Relaxed structures: amorphous Al80B20 oxynitride with 24% N

A learned potential made each cell by melting and quenching, and DFT then relaxed it at 0 K.

A cell of the glass, with its volume free (Al35B9N14O45), relaxed in r2SCAN+rVV10:
103
Lattice="10.3467 0 0 0 10.3467 0 0 0 10.3467" pbc="T T T"
B 3.758 4.097 0.01
Al 8.393 0.22 0.211
Al 5.921 6.119 0.402
O 8.535 7.08 0.376
O 9.797 3.959 0.49
N 2.364 4.077 0.492
Al 3.683 8.546 0.499
O 9.992 0.954 0.585
O 4.422 5.184 0.596
O 1.841 9.176 0.61
Al 7.999 4.073 0.839
O 5.575 7.81 0.788
O 5.629 1.7 1.125
Al 2.709 5.892 1.243
Al 9.916 2.431 1.46
O 4.505 9.909 1.509
O 7.441 10.209 1.691
O 8.198 2.614 1.844
N 7.014 5.346 1.792
B 4.542 0.982 1.852
N 1.084 6.584 1.904
O 3.383 1.673 1.998
Al 8.111 6.855 2.013
O 3.466 7.411 1.978
Al 1.113 8.42 2.026
Al 2.546 3.144 2.08
Al 5.866 8.904 2.181
Al 6.915 1.517 2.5
N 0.901 2.47 2.647
O 10.068 9.315 2.678
B 0.208 6.036 2.795
O 3.157 4.594 2.95
O 7.301 8.131 2.935
O 9.329 6.48 3.198
Al 8.435 9.496 3.279
O 5.29 0.871 3.368
Al 6.453 4.658 3.389
O 6.096 2.966 3.464
O 1.977 8.987 3.508
B 0.956 1.589 3.627
O 0.564 4.914 3.629
Al 3.343 7.952 3.635
O 7.926 0.842 3.894
O 4.925 8.617 4.014
B 5.267 2.033 4.163
Al 2.217 5.154 4.28
Al 0.54 9.473 4.506
O 7.914 4.785 4.556
N 0.978 0.955 4.797
Al 9.649 4.744 4.841
N 5.731 5.45 4.964
N 2.851 6.754 5.079
N 9.08 9.21 5.106
B 7.137 5.829 5.236
N 4.772 2.314 5.433
Al 8.068 0.287 5.552
O 1.983 4.021 5.589
Al 5.143 9.184 5.678
O 9.844 3.228 5.849
O 0.932 8.239 5.782
Al 1.175 2.428 5.866
O 7.666 6.844 5.864
O 10.132 5.973 5.956
Al 4.436 6.333 6.002
Al 5.432 3.883 6.052
B 1.98 7.431 6.136
Al 9.297 7.648 6.058
O 6.489 10.142 6.195
O 3.74 9.986 6.506
O 5.131 7.748 6.742
Al 4.077 1.371 6.851
O 8.268 1.298 7.016
O 6.89 3.754 7.034
O 4.188 4.832 6.98
Al 8.568 3.023 7.079
N 2.446 2.236 7.279
Al 2.599 4.119 7.295
N 2.35 7.436 7.542
Al 10.136 5.732 7.694
O 9.384 7.318 7.893
Al 2.877 9.237 7.946
Al 6.873 0.386 7.95
O 5.332 1.326 8.144
O 8.949 4.48 8.127
B 1.633 1.559 8.319
N 1.442 5.209 8.385
Al 7.16 4.828 8.461
Al 5.633 7.919 8.48
N 1.686 0.167 8.557
O 7.041 9.012 8.556
B 2.206 6.537 8.665
O 0.701 2.431 8.906
N 6.44 6.361 8.977
O 4.193 8.841 9.108
Al 8.381 7.932 9.224
O 7.356 1.141 9.519
O 4.32 3.225 9.517
Al 5.808 2.206 9.74
O 9.374 9.356 9.701
O 6.961 3.701 9.818
Al 0.906 3.96 9.751
O 2.68 6.806 9.916
Al 0.649 10.092 9.993

A cell of the glass, with its volume free (Al35B9N14O45), relaxed in r2SCAN+rVV10:
103
Lattice="10.6021 0 0 0 10.6021 0 0 0 10.6021" pbc="T T T"
Al 0.671 0.75 0.093
O 9.93 8.006 0.078
N 10.108 2.242 0.437
Al 4.07 7.111 0.362
Al 3.812 1.262 0.601
O 1.567 9.736 0.583
Al 7.933 4.949 0.744
N 2.24 7.041 0.731
O 4.318 2.986 0.843
O 6.375 9.075 0.834
O 7.662 6.715 0.867
O 2.243 4.773 1.333
B 9.934 1.833 1.768
B 2.127 6.125 1.84
O 4.956 7.149 1.874
B 6.68 9.904 1.86
O 6.386 0.575 2.037
O 3.264 0.601 2.11
N 0.208 0.69 2.09
Al 6.72 7.532 2.117
Al 3.468 3.765 2.18
Al 1.722 10.259 2.267
O 8.093 4.393 2.425
N 8.938 2.071 2.816
O 7.229 9.097 2.921
B 8.108 3.133 3.172
O 2.191 6.288 3.18
O 2.565 2.86 3.324
O 4.553 4.672 3.314
Al 4.809 6.412 3.471
Al 9.745 0.585 3.573
Al 6.019 0.759 3.73
Al 3.407 1.165 3.822
O 4.966 2.131 3.796
N 6.601 6.589 3.888
Al 7.805 5.247 4.001
N 2.007 9.722 3.986
O 9.625 9.408 4.18
O 4.683 10.359 4.257
N 7.326 3.369 4.427
Al 5.492 3.62 4.489
Al 7.92 9.339 4.603
O 7.493 0.537 4.691
Al 3.581 9.138 4.811
O 9.214 5.592 4.854
Al 2.441 6.507 4.912
N 4.15 7.349 4.907
O 0.428 3.253 5.032
Al 2.161 3.318 4.961
Al 0.581 9.221 5.046
O 10.481 0.916 5.084
O 2.762 1.683 5.432
Al 6.056 7.313 5.669
O 1.264 7.611 5.701
B 10.597 2.084 5.792
Al 9.866 4.356 5.785
O 2.284 4.929 5.76
Al 7.666 1.811 5.993
N 7.243 8.624 6.049
O 4.901 3.927 6.131
O 9.206 2.708 6.322
O 3.137 9.525 6.496
Al 2.137 0.553 6.651
O 0.727 9.819 6.848
O 6.085 2.013 6.875
O 0.738 1.841 7.031
B 5.217 3.099 7.166
O 10.573 5.056 7.183
Al 2.095 8.277 7.197
O 8.334 0.624 7.311
N 6.013 6.426 7.379
Al 1.687 5.323 7.535
Al 7.395 9.677 7.523
O 2.92 6.734 7.617
O 3.178 1.006 7.968
Al 9.777 1.543 8.018
B 7.217 6.338 7.993
O 5.772 10.154 8.012
Al 4.964 1.043 8.33
B 0.541 9.824 8.316
N 4.697 2.944 8.549
Al 4.522 6.613 8.452
O 2.133 4.057 8.724
N 8.356 6.285 8.681
O 1.283 8.69 8.748
Al 2.81 2.485 8.837
Al 9.868 5.212 8.832
O 9.623 3.177 8.853
N 10.579 0.225 9.052
O 0.86 6.009 9.228
O 7.511 8.917 9.176
O 4.658 8.078 9.588
Al 5.801 9.467 9.719
N 4.141 5.546 9.941
Al 8.419 7.645 10.022
O 4.907 0.441 10.108
Al 5.114 3.958 10.077
Al 2.248 5.339 10.147
B 9.713 3.271 10.237
O 2.283 1.686 10.345
O 6.742 4.127 10.491
Al 1.009 8.187 10.508
O 9.514 4.633 10.594

A cell of the glass, with its volume free (Al34B8N14O42), relaxed in r2SCAN+rVV10:
98
Lattice="10.2158 0 0 0 10.2158 0 0 0 10.2158" pbc="T T T"
Al 1.843 0.552 0.133
Al 8.268 3.511 0.147
O 8.897 1.855 0.188
O 9.364 5.017 0.253
Al 5.487 5.948 0.434
O 0.105 0.037 0.551
O 1.779 5.868 0.562
O 4.654 7.514 0.628
B 9.297 0.849 0.929
O 5.356 1.759 0.853
O 7.014 6.692 0.864
B 4.632 0.549 1.003
Al 3.069 4.594 1.1
N 9.721 7.765 1.147
Al 6.156 8.41 1.06
Al 8.652 6.275 1.252
Al 5.877 3.31 1.627
O 2.389 8.428 1.573
N 4.811 4.884 1.74
Al 1.215 7.158 1.742
O 2.169 1.009 1.928
N 7.655 3.44 2.003
O 8.718 0.448 2.146
N 4.766 9.936 2.176
Al 8.843 8.863 2.415
O 2.204 4.064 2.563
O 7.088 8.693 2.604
Al 2.956 9.723 2.612
Al 1.659 2.404 2.842
Al 8.359 2.021 3.037
O 8.816 5.823 2.962
O 10.159 2.401 3.074
O 5.305 3.085 3.444
O 1.203 6.528 3.409
Al 7.915 4.441 3.544
Al 5.982 9.769 3.526
Al 5.046 4.914 3.57
O 6.759 1.196 3.721
O 9.628 8.38 3.901
Al 2.002 5.047 4.143
O 3.716 5.784 4.238
B 5.811 2.105 4.28
Al 9.807 6.447 4.274
N 2.366 9.59 4.324
O 6.587 5.297 4.367
O 2.1 2.503 4.56
O 8.41 3.078 4.572
Al 0.559 9.298 4.825
O 0.342 4.729 4.928
Al 10.183 2.707 4.951
N 5.36 9.121 5.109
O 0.289 0.779 5.206
Al 2.122 0.988 5.408
O 5.368 1.963 5.52
Al 3.56 8.941 5.584
B 3.677 5.923 5.741
O 8.687 6.537 5.71
O 2.509 5.076 5.981
Al 6.838 5.914 6.093
B 6.214 8.848 6.207
O 3.439 7.306 6.268
O 4.924 5.58 6.357
O 0.529 8.385 6.363
O 0.405 2.889 6.69
Al 1.052 4.563 6.84
N 2.826 0.049 6.856
Al 6.299 1.419 6.873
N 6.503 7.631 6.948
O 6.818 9.93 6.978
O 7.728 2.303 7.126
Al 9.568 7.241 7.076
N 7.202 4.725 7.51
Al 4.81 7.024 7.542
Al 1.244 9.533 7.618
B 7.989 3.511 7.669
O 0.23 5.927 7.793
O 9.998 0.228 8.042
O 5.107 1.473 8.184
Al 10.139 1.972 8.226
Al 3.98 0.06 8.318
Al 7.271 8.734 8.332
O 8.915 8.063 8.511
O 4.326 8.495 8.451
O 9.034 3.439 8.595
O 1.643 4.24 8.565
B 6.359 4.795 8.642
O 5.398 5.849 8.861
N 1.454 1.961 9.274
B 2.22 3.121 9.254
N 1.633 8.797 9.251
Al 4.972 2.638 9.512
Al 0.597 5.338 9.456
N 6.43 3.838 9.773
Al 10.076 8.774 9.756
O 6.859 9.247 9.922
N 3.426 3.452 9.951
Al 3.296 8.457 10.096
N 3.71 0.136 10.166

A cell of the glass, with its volume free (Al35B9N14O45), relaxed in r2SCAN+rVV10:
103
Lattice="10.475 0 0 0 10.475 0 0 0 10.475" pbc="T T T"
O 9.417 4.638 0.398
Al 9.768 7.704 0.525
Al 7.921 0.282 0.634
Al 7.885 5.568 0.597
N 9.385 9.671 0.608
Al 3.374 5.46 0.673
O 1.665 5.135 0.787
O 4.201 6.991 0.882
O 4.027 3.808 1.108
N 8.245 2.073 1.235
Al 6.626 2.952 1.173
O 0.869 8.178 1.225
N 8.299 7.107 1.327
O 3.524 9.618 1.321
O 6.928 4.574 1.922
O 6.963 10.015 1.99
Al 0.009 9.391 2.081
Al 4.224 8.047 2.294
O 5.725 2.071 2.426
N 0.413 2.842 2.355
Al 1.185 4.493 2.44
Al 7.699 8.384 2.37
B 3.56 10.442 2.42
O 3.085 1.266 2.465
Al 4.079 2.844 2.764
Al 9.202 2.505 2.906
O 6.006 7.756 3.042
O 0.685 0.067 3.19
Al 6.818 0.837 3.222
Al 1.432 1.671 3.229
O 3.095 7.173 3.226
O 2.754 4.019 3.269
O 9.204 8.885 3.298
O 0.974 5.981 3.35
O 4.114 9.696 3.41
Al 7.3 4.67 3.713
B 2.057 6.594 3.858
N 8.544 1.097 4.029
O 8.866 3.951 3.979
B 6.118 7.308 4.366
Al 9.781 10.165 4.426
O 4.285 2.716 4.513
O 7.11 6.298 4.602
N 6.051 0.488 4.896
O 6.722 3.492 4.951
Al 4.784 9.701 5.045
N 1.729 2.029 5.06
Al 2.857 3.641 5.102
O 2.183 6.651 5.277
N 5.327 7.926 5.378
Al 5.598 2.263 5.535
Al 7.722 0.447 5.632
B 0.673 2.932 5.612
O 1.064 4.282 5.594
O 0.604 9.858 5.705
Al 8.418 3.268 5.807
O 8.709 9.531 5.957
O 3.251 9.703 5.98
Al 1.915 0.493 6.095
O 10.001 2.494 6.092
Al 8.056 6.306 6.337
O 9.765 6.932 6.305
Al 3 7.911 6.305
Al 0.89 5.91 6.466
O 3.516 4.33 6.57
Al 10.154 8.688 6.708
O 7.716 1.762 6.761
B 5.54 7.519 6.781
N 8.229 4.646 7.017
O 5.131 1.913 7.124
O 1.471 7.677 7.198
N 6.771 7.151 7.324
O 4.302 7.519 7.495
O 2.184 1.235 7.697
Al 3.924 1.561 8.19
Al 3.043 4.531 8.189
O 1.361 5.225 8.164
B 7.858 4.569 8.386
O 10.468 9.151 8.442
Al 7.846 1.644 8.482
B 6.748 6.811 8.762
Al 1.156 7.812 8.9
O 8.023 3.299 9.079
O 9.448 1.299 9.223
Al 1.647 2.051 9.244
N 4.347 0.126 9.284
N 3.301 2.937 9.305
N 7.365 5.616 9.274
B 5.668 0.158 9.418
O 3.762 5.599 9.391
Al 4.3 7.305 9.441
N 6.974 0.368 9.5
O 2.732 8.292 9.495
O 0.482 3.232 9.636
O 10.455 6.77 9.646
O 5.991 7.637 9.562
Al 10.29 10.348 9.695
Al 0.467 5.036 9.886
O 1.492 0.463 10.106
O 5.61 2.823 10.207
Al 2.935 9.891 10.167
B 4.324 3.169 10.324
Al 9.336 2.903 10.357

A cell of the glass, with its volume free (Al33B8N13O42), relaxed in r2SCAN+rVV10:
96
Lattice="10.15 0 0 0 10.15 0 0 0 10.15" pbc="T T T"
N 9.66 4.033 0.187
O 3.682 2.927 0.342
O 6.967 1.37 0.378
N 0.573 1.732 0.403
Al 2.091 8.325 0.55
O 8.803 6.374 0.565
Al 5.494 2.482 0.701
O 6.816 7.969 0.82
B 8.946 4.999 0.895
B 10.008 2.843 0.966
B 3.095 5.678 1.074
Al 6.262 9.815 1.117
N 2.296 6.784 1.406
Al 1.779 1.118 1.538
O 2.537 9.696 1.492
O 4.87 0.843 1.558
B 3.272 3.337 1.623
Al 7.366 6.533 1.823
O 5.735 3.482 2.036
O 8.065 4.835 1.967
N 3.252 4.665 2.164
B 1.158 6.771 2.32
O 2.719 2.348 2.405
O 9.726 2.801 2.356
O 5.666 6.327 2.61
N 0.597 8.06 2.585
B 4.795 0.292 2.86
O 0.653 5.614 2.869
N 6.014 9.565 3.003
Al 1.923 9.212 3.146
O 1.098 0.702 3.211
Al 5.172 4.666 3.15
O 7.77 1.826 3.328
Al 8.121 3.595 3.291
O 7.798 7.344 3.349
Al 9.498 1.265 3.395
Al 6.055 7.791 3.566
Al 1.89 4.7 3.677
Al 9.346 8.091 3.721
O 8.813 9.772 3.683
N 3.787 0.373 3.851
Al 7.215 0.341 4.197
Al 2.41 1.677 4.195
O 6.731 4.328 4.253
O 2.442 8.427 4.627
O 4.405 3.966 4.735
O 9.052 4.084 4.785
N 1.761 3.284 4.935
O 5.086 7.791 5.044
O 9.667 1.57 5.143
O 2.34 5.723 5.102
Al 3.922 9.235 5.206
O 6.205 1.479 5.28
Al 5.895 3.207 5.331
O 9.974 7.541 5.352
Al 1.605 7.216 5.601
O 2.07 0.717 5.776
Al 0.062 3.194 5.849
Al 3.113 4.225 5.983
Al 8.107 4.853 6.111
N 7.305 9.191 6.07
Al 0.365 0.657 6.338
O 7.637 6.536 6.288
Al 6.226 7.61 6.412
Al 6.311 0.451 6.713
Al 8.794 8.163 6.657
N 4.503 9.985 6.841
O 6.669 3.794 6.877
Al 3.233 1.123 7.045
O 9.541 4.397 7.143
O 0.096 9.294 7.146
O 3.751 2.764 7.158
O 2.354 7.673 7.161
O 0.255 2.027 7.403
O 3.589 5.155 7.447
N 6.812 1.62 8.046
B 6.405 2.992 8.048
N 5.378 7.41 8.065
Al 1.561 8.941 8.18
Al 3.59 6.672 8.328
O 2.225 0.531 8.415
Al 4.6 9.078 8.42
O 8.371 7.88 8.471
O 1.815 3.6 8.748
Al 0.305 4.565 8.687
O 0.615 6.247 8.707
Al 3.664 3.922 8.824
Al 1.172 1.94 8.88
O 5.622 3.451 9.106
B 6.687 0.883 9.242
Al 6.76 7.989 9.192
O 3.206 8.362 9.285
N 6.046 9.734 9.341
Al 9.696 7.31 9.49
O 0.665 8.655 9.713
O 3.595 5.548 9.902

A cell of the glass, with its volume free (Al35B9N14O45), relaxed in r2SCAN+rVV10:
103
Lattice="10.5004 0 0 0 10.5004 0 0 0 10.5004" pbc="T T T"
B 4.387 7.418 0.097
O 3.45 1.282 0.244
Al 0.336 2.633 0.234
Al 7.426 9.145 0.408
O 1.874 3.543 0.561
O 0.399 5.983 0.633
O 8.537 0.084 0.764
Al 3.31 10.064 0.804
N 8.103 7.544 0.961
O 7.191 2.656 1.087
O 4.693 3.801 1.062
O 5.212 7.167 1.133
N 0.254 8.887 1.164
Al 3.275 2.707 1.273
O 6.106 10.124 1.29
Al 6.775 6.438 1.394
Al 9.875 7.304 1.387
Al 7.299 0.976 1.65
Al 1.406 4.916 1.582
O 0.225 1.599 1.722
Al 10.065 10.46 1.723
Al 6.199 3.794 2.137
O 2.72 5.636 2.336
O 3.573 10.025 2.512
O 0.378 4.076 2.733
O 6.956 5.351 2.712
O 2.716 2.306 2.892
Al 5.378 9.957 3.008
O 10.062 6.737 3.101
N 7.4 0.507 3.415
Al 0.854 2.414 3.394
O 9.72 10.113 3.389
B 8.352 10.013 3.775
Al 3.144 0.736 3.918
N 6.157 3.307 3.851
O 4.911 0.876 4.004
Al 2.79 5.946 3.998
Al 10.034 8.308 3.991
O 5.759 8.511 3.979
Al 10.273 5.081 4.077
O 1.37 1.04 4.432
O 3.304 7.585 4.38
N 8.235 8.721 4.358
Al 6.425 1.612 4.522
Al 7.107 5.095 4.55
B 7.001 8.059 4.531
O 4.342 5.481 4.72
O 10.298 3.101 4.834
N 1.08 8.576 4.782
B 2.493 8.622 4.786
O 1.346 5.421 4.916
Al 4.933 3.849 5.091
O 8.839 5.318 5.123
Al 4.923 7.181 5.227
N 6.805 6.866 5.278
N 3.107 9.848 5.357
Al 1.275 10.212 5.574
O 3.72 3.049 5.969
O 6.289 4.446 6.084
O 6.671 1.768 6.185
B 10.275 2.803 6.188
Al 8.395 6.623 6.449
O 9.51 1.76 6.721
Al 1.059 5.275 6.666
O 5.989 9.632 6.803
Al 4.263 9.662 6.825
O 4.244 7.691 6.873
O 10.437 6.596 6.955
N 0.596 3.536 7.131
O 0.406 9.937 7.055
O 8.688 8.265 7.177
Al 7.833 1.789 7.369
Al 3.509 3.763 7.496
O 2.656 5.363 7.472
Al 10.474 8.231 7.706
Al 6.578 4.459 7.758
Al 7.348 9.291 7.753
O 7.45 5.978 7.86
O 3.457 0.073 8.058
Al 3.342 6.847 8.098
Al 10 0.405 8.223
B 1.105 2.738 8.207
O 8.199 0.305 8.264
O 2.501 2.747 8.488
O 7.516 3.128 8.523
O 4.946 4.162 8.487
O 1.998 7.934 8.551
N 0.564 1.682 9.094
Al 2.495 0.982 9.164
O 7.043 8.452 9.304
O 10.145 9.212 9.254
O 9.447 6.276 9.428
Al 7.758 6.738 9.488
B 2.576 8.816 9.486
O 4.094 6.318 9.693
Al 5.027 4.846 10.134
N 1.823 9.913 10.087
Al 7.878 3.68 10.207
B 9.985 5.332 10.229
N 3.79 8.625 10.248
B 0.538 9.29 10.342
N 9.646 3.966 10.411
N 6.807 5.226 10.393
